Relaxed point defects in La3GaO6 (Cmc21)

Each is one defect in a periodic cell, named by the atoms that it adds and removes. Nearby atoms may have rearranged, and its site needn't be the most stable one. Unless it was free, the lattice is the bulk crystal's, which may come from another functional.

One interstitial H atom (Ga4HLa12O24, net moment 1 μB), relaxed in r2SCAN+rVV10 with the lattice free:
41
Lattice="-9.4019 0.0705 0.0213 4.7576 -5.9217 -5.6749 -18.829 0.1048 11.4084" pbc="T T T"
O 0.031 -5.361 -4.552
O -6.144 -5.711 -4.12
O -3.161 -5.74 -4.107
La -7.509 -4.589 -2.615
La -1.781 -4.612 -2.577
O -6.101 -3.005 -1.479
O -3.257 -3.022 -1.458
O -9.444 -3.267 -1.334
La -4.676 -4.632 0.039
Ga -8.648 -4.03 0.18
La -6.547 -1.221 0.248
La -2.989 -1.132 0.199
H -10.74 -3.162 0.66
O -9.5 -5.313 1.244
O -8.011 -2.782 1.424
O -11.075 -2.729 1.459
O -4.763 -2.483 1.457
O -15.58 -5.665 1.624
O -12.608 -5.69 1.604
La -9.402 -1.204 2.849
La -11.187 -4.611 3.116
La -16.954 -4.516 3.151
Ga -14.102 -2.171 3.304
O -14.098 -0.433 4.003
O -12.673 -2.995 4.198
O -18.784 -3.248 4.348
O -15.514 -2.962 4.261
O -10.846 -0.125 4.381
O -7.91 -0.091 4.41
La -14.063 -4.567 5.74
La -12.271 -1.198 5.891
La -15.945 -1.162 5.953
Ga -18.81 -3.512 6.174
O -20.246 -2.724 7.076
O -17.387 -2.727 7.102
O -14.099 -2.451 7.163
La -18.85 -1.141 8.589
Ga -23.5 -2.117 9.007
O -23.51 -0.384 9.725
O -17.336 -0.05 10.121
O -20.335 0.004 10.127
